Relaxed structures from a DFT study of AlCl3 adsorbed on bare Ni(111)

They can include metastable forms and reference structures, such as a clean host or a free molecule. Learned potentials proposed many of the starting structures, and made any amorphous part.

A slab (AlCl3Ni64, net moment 49.3 μB), relaxed in r2SCAN+rVV10 with the first 32 atoms held:
68
Lattice="9.8011 0 0 -4.9006 8.488 0 0 0 27" pbc="T T F"
Ni 0 1.415 5
Ni 2.45 1.415 5
Ni 4.901 1.415 5
Ni 7.351 1.415 5
Ni -1.225 3.537 5
Ni 1.225 3.537 5
Ni 3.675 3.537 5
Ni 6.126 3.537 5
Ni -2.45 5.659 5
Ni 0 5.659 5
Ni 2.45 5.659 5
Ni 4.901 5.659 5
Ni -3.675 7.781 5
Ni -1.225 7.781 5
Ni 1.225 7.781 5
Ni 3.675 7.781 5
Ni 1.225 0.707 7.001
Ni 3.675 0.707 7.001
Ni 6.126 0.707 7.001
Ni 8.576 0.707 7.001
Ni 0 2.829 7.001
Ni 2.45 2.829 7.001
Ni 4.901 2.829 7.001
Ni 7.351 2.829 7.001
Ni -1.225 4.951 7.001
Ni 1.225 4.951 7.001
Ni 3.675 4.951 7.001
Ni 6.126 4.951 7.001
Ni -2.45 7.073 7.001
Ni 0 7.073 7.001
Ni 2.45 7.073 7.001
Ni 4.901 7.073 7.001
Ni -1.22 2.113 8.987
Ni 1.241 2.111 8.99
Ni 3.694 2.104 9.002
Ni 6.129 2.103 9.004
Ni 0.01 4.249 8.992
Ni 2.465 4.24 8.997
Ni 4.916 4.237 8.985
Ni -2.438 4.254 9.019
Ni -3.657 6.363 8.989
Ni -1.213 6.365 8.992
Ni 1.231 6.356 8.962
Ni 3.687 6.362 8.988
Ni -4.875 8.47 9.021
Ni -2.432 8.473 8.997
Ni -0.013 8.481 9.03
Ni 2.467 8.483 8.958
Ni 1.294 7.756 10.904
Ni 0.01 1.423 10.979
Ni 2.444 1.442 10.956
Ni 7.39 1.4 10.965
Ni -1.199 3.517 10.975
Ni 1.243 3.527 10.98
Ni 3.686 3.541 10.97
Ni 6.149 3.529 10.967
Ni -2.432 5.605 11.012
Ni 0.06 5.63 10.969
Ni 2.473 5.647 10.982
Ni 4.886 5.634 10.958
Ni -3.701 7.797 11.01
Ni 3.689 7.775 10.975
Ni 4.92 1.427 11.104
Ni -1.162 7.771 11.058
Cl -2.512 7.068 12.802
Al 0.459 8.045 12.973
Cl 4.842 1.641 13.509
Cl 0.689 6.863 14.687

A slab (AlCl3Ni64, net moment 49.9 μB), relaxed in r2SCAN+rVV10 with the first 32 atoms held:
68
Lattice="9.8011 0 0 -4.9006 8.488 0 0 0 27" pbc="T T F"
Ni 0 1.415 5
Ni 2.45 1.415 5
Ni 4.901 1.415 5
Ni 7.351 1.415 5
Ni -1.225 3.537 5
Ni 1.225 3.537 5
Ni 3.675 3.537 5
Ni 6.126 3.537 5
Ni -2.45 5.659 5
Ni 0 5.659 5
Ni 2.45 5.659 5
Ni 4.901 5.659 5
Ni -3.675 7.781 5
Ni -1.225 7.781 5
Ni 1.225 7.781 5
Ni 3.675 7.781 5
Ni 1.225 0.707 7.001
Ni 3.675 0.707 7.001
Ni 6.126 0.707 7.001
Ni 8.576 0.707 7.001
Ni 0 2.829 7.001
Ni 2.45 2.829 7.001
Ni 4.901 2.829 7.001
Ni 7.351 2.829 7.001
Ni -1.225 4.951 7.001
Ni 1.225 4.951 7.001
Ni 3.675 4.951 7.001
Ni 6.126 4.951 7.001
Ni -2.45 7.073 7.001
Ni 0 7.073 7.001
Ni 2.45 7.073 7.001
Ni 4.901 7.073 7.001
Ni 4.914 0.002 8.988
Ni -1.216 2.117 8.988
Ni 1.239 2.117 8.99
Ni 3.692 2.116 8.969
Ni 6.134 2.126 8.996
Ni 0.011 4.234 8.999
Ni 2.464 4.238 8.969
Ni 4.93 4.247 9.032
Ni 7.353 4.234 9.004
Ni 6.131 6.35 9.002
Ni -1.215 6.358 8.989
Ni 1.245 6.355 8.989
Ni 3.694 6.35 8.995
Ni -4.888 8.478 8.988
Ni -2.441 8.482 8.999
Ni 2.466 8.482 9
Ni 3.679 3.517 10.921
Ni 0.028 1.408 10.973
Ni 2.473 1.41 10.983
Ni 4.902 1.388 10.961
Ni 7.379 1.387 10.973
Ni -1.18 3.527 10.969
Ni 1.249 3.525 10.984
Ni 2.446 5.639 10.961
Ni -2.398 5.665 10.96
Ni 0.024 5.652 10.981
Ni -3.638 7.79 10.967
Ni -1.199 7.771 10.98
Ni 1.242 7.768 10.974
Ni 3.684 7.785 10.974
Ni 6.16 3.509 11.086
Ni 4.914 5.67 11.079
Al 4.458 3.99 13.07
Cl 6.534 3.191 13.395
Cl 4.816 6.194 13.377
Cl 3.153 3.268 14.558

A slab (AlCl3Ni64, net moment 49.9 μB), relaxed in r2SCAN+rVV10 with the first 32 atoms held:
68
Lattice="9.8011 0 0 -4.9006 8.488 0 0 0 27" pbc="T T F"
Ni 0 1.415 5
Ni 2.45 1.415 5
Ni 4.901 1.415 5
Ni 7.351 1.415 5
Ni -1.225 3.537 5
Ni 1.225 3.537 5
Ni 3.675 3.537 5
Ni 6.126 3.537 5
Ni -2.45 5.659 5
Ni 0 5.659 5
Ni 2.45 5.659 5
Ni 4.901 5.659 5
Ni -3.675 7.781 5
Ni -1.225 7.781 5
Ni 1.225 7.781 5
Ni 3.675 7.781 5
Ni 1.225 0.707 7.001
Ni 3.675 0.707 7.001
Ni 6.126 0.707 7.001
Ni 8.576 0.707 7.001
Ni 0 2.829 7.001
Ni 2.45 2.829 7.001
Ni 4.901 2.829 7.001
Ni 7.351 2.829 7.001
Ni -1.225 4.951 7.001
Ni 1.225 4.951 7.001
Ni 3.675 4.951 7.001
Ni 6.126 4.951 7.001
Ni -2.45 7.073 7.001
Ni 0 7.073 7.001
Ni 2.45 7.073 7.001
Ni 4.901 7.073 7.001
Ni -1.216 2.116 8.995
Ni 1.24 2.115 9.001
Ni 3.689 2.109 8.992
Ni 6.134 2.109 8.99
Ni -2.435 4.241 8.987
Ni 0.011 4.247 8.997
Ni 2.46 4.241 8.992
Ni 4.911 4.237 8.982
Ni -3.657 6.359 8.988
Ni -1.198 6.367 9.041
Ni 1.225 6.351 8.993
Ni 3.68 6.359 8.991
Ni -4.888 8.476 8.995
Ni -2.433 8.476 8.992
Ni 0 8.474 8.991
Ni 2.464 8.481 8.966
Ni 1.261 7.778 10.911
Ni 0.014 1.4 10.978
Ni 2.458 1.421 10.976
Ni 4.936 1.417 10.969
Ni 7.369 1.397 10.981
Ni -1.223 3.507 10.964
Ni 1.255 3.507 10.974
Ni 3.702 3.529 10.972
Ni 6.139 3.523 10.975
Ni -2.457 5.63 10.965
Ni 4.915 5.642 10.976
Ni 2.49 5.652 10.972
Ni -3.681 7.762 10.966
Ni 3.691 7.769 10.979
Ni 0.029 5.624 11.087
Ni -1.222 7.792 11.075
Al 0.484 7.389 13.069
Cl 0.165 5.194 13.407
Cl -1.606 8.171 13.375
Cl 1.76 8.182 14.547

A slab (AlCl3Ni64, net moment 49.5 μB), relaxed in r2SCAN+rVV10 with the first 32 atoms held:
68
Lattice="9.8011 0 0 -4.9006 8.488 0 0 0 27" pbc="T T F"
Ni 0 1.415 5
Ni 2.45 1.415 5
Ni 4.901 1.415 5
Ni 7.351 1.415 5
Ni -1.225 3.537 5
Ni 1.225 3.537 5
Ni 3.675 3.537 5
Ni 6.126 3.537 5
Ni -2.45 5.659 5
Ni 0 5.659 5
Ni 2.45 5.659 5
Ni 4.901 5.659 5
Ni -3.675 7.781 5
Ni -1.225 7.781 5
Ni 1.225 7.781 5
Ni 3.675 7.781 5
Ni 1.225 0.707 7.001
Ni 3.675 0.707 7.001
Ni 6.126 0.707 7.001
Ni 8.576 0.707 7.001
Ni 0 2.829 7.001
Ni 2.45 2.829 7.001
Ni 4.901 2.829 7.001
Ni 7.351 2.829 7.001
Ni -1.225 4.951 7.001
Ni 1.225 4.951 7.001
Ni 3.675 4.951 7.001
Ni 6.126 4.951 7.001
Ni -2.45 7.073 7.001
Ni 0 7.073 7.001
Ni 2.45 7.073 7.001
Ni 4.901 7.073 7.001
Ni -1.211 2.127 8.992
Ni 1.24 2.132 9.019
Ni 3.684 2.117 8.986
Ni 6.135 2.118 8.998
Ni -2.432 4.235 8.962
Ni 0.012 4.243 8.991
Ni 2.455 4.242 8.989
Ni 4.91 4.242 8.988
Ni 3.676 6.348 9.023
Ni -3.668 6.362 8.96
Ni -1.186 6.36 9.03
Ni 1.23 6.351 8.998
Ni -4.882 8.48 8.986
Ni -2.43 8.47 9.003
Ni 0.004 8.471 9.004
Ni 2.459 8.478 8.989
Ni -2.48 5.638 10.905
Ni 0.014 1.397 10.977
Ni 2.466 1.408 10.969
Ni 4.93 1.419 10.968
Ni 7.373 1.407 10.979
Ni -1.245 3.51 10.967
Ni 1.246 3.486 11.012
Ni 3.727 3.512 10.96
Ni 6.144 3.529 10.982
Ni 2.511 5.672 11.009
Ni 4.926 5.655 10.975
Ni -3.678 7.767 10.966
Ni 1.267 7.809 10.955
Ni 3.704 7.789 10.979
Ni -0.024 5.649 11.063
Ni -1.208 7.793 11.103
Cl 1.313 4.95 12.81
Al -1.643 5.927 12.977
Cl -1.144 8.014 13.514
Cl -1.894 4.747 14.689

A slab (AlCl3Ni64, net moment 49.2 μB), relaxed in r2SCAN+rVV10 with the first 32 atoms held:
68
Lattice="9.8011 0 0 -4.9006 8.488 0 0 0 27" pbc="T T F"
Ni 0 1.415 5
Ni 2.45 1.415 5
Ni 4.901 1.415 5
Ni 7.351 1.415 5
Ni -1.225 3.537 5
Ni 1.225 3.537 5
Ni 3.675 3.537 5
Ni 6.126 3.537 5
Ni -2.45 5.659 5
Ni 0 5.659 5
Ni 2.45 5.659 5
Ni 4.901 5.659 5
Ni -3.675 7.781 5
Ni -1.225 7.781 5
Ni 1.225 7.781 5
Ni 3.675 7.781 5
Ni 1.225 0.707 7.001
Ni 3.675 0.707 7.001
Ni 6.126 0.707 7.001
Ni 8.576 0.707 7.001
Ni 0 2.829 7.001
Ni 2.45 2.829 7.001
Ni 4.901 2.829 7.001
Ni 7.351 2.829 7.001
Ni -1.225 4.951 7.001
Ni 1.225 4.951 7.001
Ni 3.675 4.951 7.001
Ni 6.126 4.951 7.001
Ni -2.45 7.073 7.001
Ni 0 7.073 7.001
Ni 2.45 7.073 7.001
Ni 4.901 7.073 7.001
Ni 1.237 2.112 8.987
Ni 3.688 2.118 8.972
Ni 6.147 2.104 8.989
Ni 8.577 2.108 9.003
Ni -2.433 4.233 8.971
Ni 0.012 4.248 9.024
Ni 2.47 4.232 8.994
Ni 4.905 4.235 8.971
Ni -3.658 6.355 8.989
Ni -1.207 6.362 8.998
Ni 1.234 6.362 8.99
Ni 3.684 6.359 8.994
Ni -4.89 8.482 8.983
Ni -2.415 8.473 9.023
Ni 0.017 8.483 8.991
Ni 2.445 8.482 9.042
Ni 4.902 1.432 10.938
Ni 6.145 3.559 10.921
Ni 0.038 1.4 10.965
Ni 2.465 1.413 10.981
Ni -1.2 3.531 10.968
Ni 1.259 3.508 10.977
Ni 3.708 3.521 10.997
Ni -2.464 5.634 10.962
Ni 0.027 5.599 11.014
Ni 2.509 5.625 10.967
Ni 4.923 5.651 10.984
Ni -3.663 7.769 10.975
Ni -1.24 7.791 11.028
Ni 1.271 7.769 11.012
Ni 3.717 7.759 10.972
Ni 7.382 1.408 11.118
Cl 0.009 7.029 12.785
Al 5.615 2.533 12.928
Cl 7.474 1.435 13.492
Cl 4.592 3.145 14.653

A slab (AlCl3Ni64, net moment 39.3 μB), relaxed in rev-vdW-DF2 with the first 32 atoms held:
68
Lattice="9.8913 0 0 -4.9457 8.5661 0 0 0 27.2484" pbc="T T F"
Ni 0 1.428 5.046
Ni 2.472 1.428 5.046
Ni 4.946 1.428 5.046
Ni 7.419 1.428 5.046
Ni -1.236 3.57 5.046
Ni 1.236 3.57 5.046
Ni 3.709 3.57 5.046
Ni 6.182 3.57 5.046
Ni -2.473 5.711 5.046
Ni 0 5.711 5.046
Ni 2.473 5.711 5.046
Ni 4.946 5.711 5.046
Ni -3.709 7.853 5.046
Ni -1.236 7.853 5.046
Ni 1.236 7.853 5.046
Ni 3.709 7.853 5.046
Ni 1.236 0.714 7.065
Ni 3.709 0.714 7.065
Ni 6.182 0.714 7.065
Ni 8.655 0.714 7.065
Ni 0 2.855 7.065
Ni 2.472 2.855 7.065
Ni 4.946 2.855 7.065
Ni 7.419 2.855 7.065
Ni -1.236 4.997 7.065
Ni 1.236 4.997 7.065
Ni 3.709 4.997 7.065
Ni 6.182 4.997 7.065
Ni -2.473 7.138 7.065
Ni 0 7.138 7.065
Ni 2.473 7.138 7.065
Ni 4.946 7.138 7.065
Ni 4.953 0.001 9.074
Ni -1.233 2.139 9.073
Ni 1.245 2.14 9.075
Ni 3.717 2.137 9.057
Ni 6.184 2.149 9.086
Ni 0.003 4.28 9.079
Ni 2.477 4.284 9.058
Ni 4.97 4.291 9.129
Ni 7.415 4.276 9.089
Ni -1.234 6.421 9.074
Ni 1.245 6.422 9.073
Ni 3.722 6.413 9.087
Ni 6.179 6.416 9.09
Ni -4.941 8.561 9.073
Ni -2.469 8.562 9.079
Ni 2.478 8.563 9.076
Ni 3.689 3.552 11.037
Ni 0.014 1.428 11.067
Ni 2.48 1.429 11.076
Ni 4.931 1.415 11.062
Ni 7.433 1.405 11.064
Ni -1.205 3.568 11.065
Ni 1.246 3.566 11.076
Ni -2.443 5.722 11.055
Ni 0.009 5.712 11.074
Ni 2.457 5.697 11.062
Ni 1.236 7.847 11.07
Ni -3.689 7.869 11.063
Ni -1.225 7.851 11.075
Ni 3.702 7.866 11.063
Ni 6.21 3.543 11.188
Ni 4.942 5.738 11.192
Al 4.537 4.017 13.18
Cl 6.63 3.226 13.473
Cl 4.866 6.226 13.483
Cl 3.236 3.246 14.659

A slab (AlCl3Ni64, net moment 39.5 μB), relaxed in vdW-DF2 with the first 32 atoms held:
68
Lattice="10.2343 0 0 -5.1172 8.8632 0 0 0 28.1934" pbc="T T F"
Ni 0 1.478 5.221
Ni 2.558 1.478 5.221
Ni 5.118 1.478 5.221
Ni 7.676 1.478 5.221
Ni -1.279 3.693 5.221
Ni 1.279 3.693 5.221
Ni 3.837 3.693 5.221
Ni 6.397 3.693 5.221
Ni -2.558 5.909 5.221
Ni 0 5.909 5.221
Ni 2.558 5.909 5.221
Ni 5.118 5.909 5.221
Ni -3.837 8.125 5.221
Ni -1.279 8.125 5.221
Ni 1.279 8.125 5.221
Ni 3.837 8.125 5.221
Ni 1.279 0.738 7.31
Ni 3.837 0.738 7.31
Ni 6.397 0.738 7.31
Ni 8.955 0.738 7.31
Ni 0 2.954 7.31
Ni 2.558 2.954 7.31
Ni 5.118 2.954 7.31
Ni 7.676 2.954 7.31
Ni -1.279 5.17 7.31
Ni 1.279 5.17 7.31
Ni 3.837 5.17 7.31
Ni 6.397 5.17 7.31
Ni -2.558 7.386 7.31
Ni 0 7.386 7.31
Ni 2.558 7.386 7.31
Ni 5.118 7.386 7.31
Ni 2.56 0 9.39
Ni 5.118 0.003 9.383
Ni -1.28 2.217 9.383
Ni 1.284 2.218 9.387
Ni 3.841 2.221 9.374
Ni 6.394 2.229 9.399
Ni 0.001 4.431 9.389
Ni 2.566 4.431 9.375
Ni 7.664 4.425 9.413
Ni -1.283 6.645 9.386
Ni 1.283 6.645 9.383
Ni 3.849 6.636 9.4
Ni 6.385 6.638 9.414
Ni -5.115 8.861 9.383
Ni 2.558 8.862 9.382
Ni 5.136 4.441 9.459
Ni 5.095 1.459 11.431
Ni 7.69 1.457 11.434
Ni -1.25 3.694 11.443
Ni -2.534 5.925 11.442
Ni 2.528 5.903 11.433
Ni 1.273 8.123 11.45
Ni 3.825 8.149 11.433
Ni -3.825 8.151 11.442
Ni 0.008 1.483 11.45
Ni 2.56 1.485 11.457
Ni 1.287 3.693 11.458
Ni 3.827 3.687 11.466
Ni -0.001 5.913 11.457
Ni -1.277 8.125 11.458
Ni 6.42 3.667 11.592
Ni 5.104 5.946 11.595
Al 4.564 4.096 13.729
Cl 6.624 3.276 14.076
Cl 4.848 6.295 14.077
Cl 3.128 3.253 15.07

A slab (AlCl3Ni64, net moment 39.1 μB), relaxed in rev-vdW-DF2 with the first 32 atoms held:
68
Lattice="9.8913 0 0 -4.9457 8.5661 0 0 0 27.2484" pbc="T T F"
Ni 0 1.428 5.046
Ni 2.472 1.428 5.046
Ni 4.946 1.428 5.046
Ni 7.419 1.428 5.046
Ni -1.236 3.57 5.046
Ni 1.236 3.57 5.046
Ni 3.709 3.57 5.046
Ni 6.182 3.57 5.046
Ni -2.473 5.711 5.046
Ni 0 5.711 5.046
Ni 2.473 5.711 5.046
Ni 4.946 5.711 5.046
Ni -3.709 7.853 5.046
Ni -1.236 7.853 5.046
Ni 1.236 7.853 5.046
Ni 3.709 7.853 5.046
Ni 1.236 0.714 7.065
Ni 3.709 0.714 7.065
Ni 6.182 0.714 7.065
Ni 8.655 0.714 7.065
Ni 0 2.855 7.065
Ni 2.472 2.855 7.065
Ni 4.946 2.855 7.065
Ni 7.419 2.855 7.065
Ni -1.236 4.997 7.065
Ni 1.236 4.997 7.065
Ni 3.709 4.997 7.065
Ni 6.182 4.997 7.065
Ni -2.473 7.138 7.065
Ni 0 7.138 7.065
Ni 2.473 7.138 7.065
Ni 4.946 7.138 7.065
Ni 7.407 0.004 9.127
Ni 1.238 2.136 9.072
Ni 3.708 2.143 9.06
Ni 6.196 2.131 9.076
Ni 8.645 2.13 9.098
Ni -2.459 4.281 9.056
Ni 0.008 4.292 9.098
Ni 2.48 4.277 9.078
Ni 4.941 4.282 9.059
Ni -3.704 6.421 9.074
Ni -1.225 6.423 9.088
Ni 1.242 6.423 9.086
Ni 3.713 6.426 9.076
Ni -4.943 8.565 9.07
Ni -2.45 8.557 9.101
Ni 0.008 8.556 9.076
Ni 4.918 1.436 11.032
Ni 6.19 3.609 11.027
Ni 0.016 1.422 11.068
Ni 2.467 1.437 11.079
Ni 1.258 3.547 11.071
Ni -1.231 3.566 11.059
Ni 3.731 3.559 11.107
Ni 0.014 5.648 11.126
Ni -2.495 5.697 11.056
Ni 2.515 5.68 11.061
Ni 4.952 5.707 11.084
Ni 1.276 7.85 11.113
Ni 3.738 7.841 11.069
Ni -3.718 7.851 11.07
Ni -1.275 7.871 11.128
Ni 7.428 1.439 11.218
Cl -0.01 7.105 12.854
Al 5.364 2.688 13.023
Cl 7.249 1.557 13.559
Cl 4.362 3.257 14.787

A slab (AlCl3Ni64, net moment 39.5 μB), relaxed in vdW-DF2 with the first 32 atoms held:
68
Lattice="10.2343 0 0 -5.1172 8.8632 0 0 0 28.1934" pbc="T T F"
Ni 0 1.478 5.221
Ni 2.558 1.478 5.221
Ni 5.118 1.478 5.221
Ni 7.676 1.478 5.221
Ni -1.279 3.693 5.221
Ni 1.279 3.693 5.221
Ni 3.837 3.693 5.221
Ni 6.397 3.693 5.221
Ni -2.558 5.909 5.221
Ni 0 5.909 5.221
Ni 2.558 5.909 5.221
Ni 5.118 5.909 5.221
Ni -3.837 8.125 5.221
Ni -1.279 8.125 5.221
Ni 1.279 8.125 5.221
Ni 3.837 8.125 5.221
Ni 1.279 0.738 7.31
Ni 3.837 0.738 7.31
Ni 6.397 0.738 7.31
Ni 8.955 0.738 7.31
Ni 0 2.954 7.31
Ni 2.558 2.954 7.31
Ni 5.118 2.954 7.31
Ni 7.676 2.954 7.31
Ni -1.279 5.17 7.31
Ni 1.279 5.17 7.31
Ni 3.837 5.17 7.31
Ni 6.397 5.17 7.31
Ni -2.558 7.386 7.31
Ni 0 7.386 7.31
Ni 2.558 7.386 7.31
Ni 5.118 7.386 7.31
Ni -0.001 0.001 9.379
Ni 1.278 2.213 9.38
Ni 3.835 2.218 9.371
Ni 6.406 2.208 9.396
Ni 8.94 2.206 9.409
Ni -2.555 4.427 9.373
Ni 0.003 4.45 9.42
Ni 2.562 4.427 9.387
Ni 5.111 4.43 9.373
Ni -3.835 6.647 9.382
Ni -1.271 6.649 9.405
Ni 1.278 6.65 9.399
Ni 3.837 6.65 9.383
Ni -2.534 8.852 9.422
Ni 0.003 8.861 9.399
Ni 7.655 0.003 9.45
Ni 0.013 1.474 11.446
Ni 5.085 1.508 11.436
Ni -1.282 3.692 11.437
Ni 6.39 3.732 11.445
Ni -2.598 5.892 11.429
Ni 2.604 5.878 11.434
Ni 3.865 8.114 11.45
Ni 2.543 1.49 11.455
Ni 1.294 3.67 11.452
Ni 3.848 3.689 11.48
Ni 0.008 5.834 11.519
Ni 5.118 5.913 11.458
Ni -3.856 8.126 11.453
Ni 1.324 8.129 11.498
Ni -1.338 8.157 11.52
Ni 7.696 1.483 11.602
Cl -0.015 7.349 13.338
Al 5.667 2.695 13.484
Cl 7.506 1.62 14.171
Cl 4.48 3.342 15.129
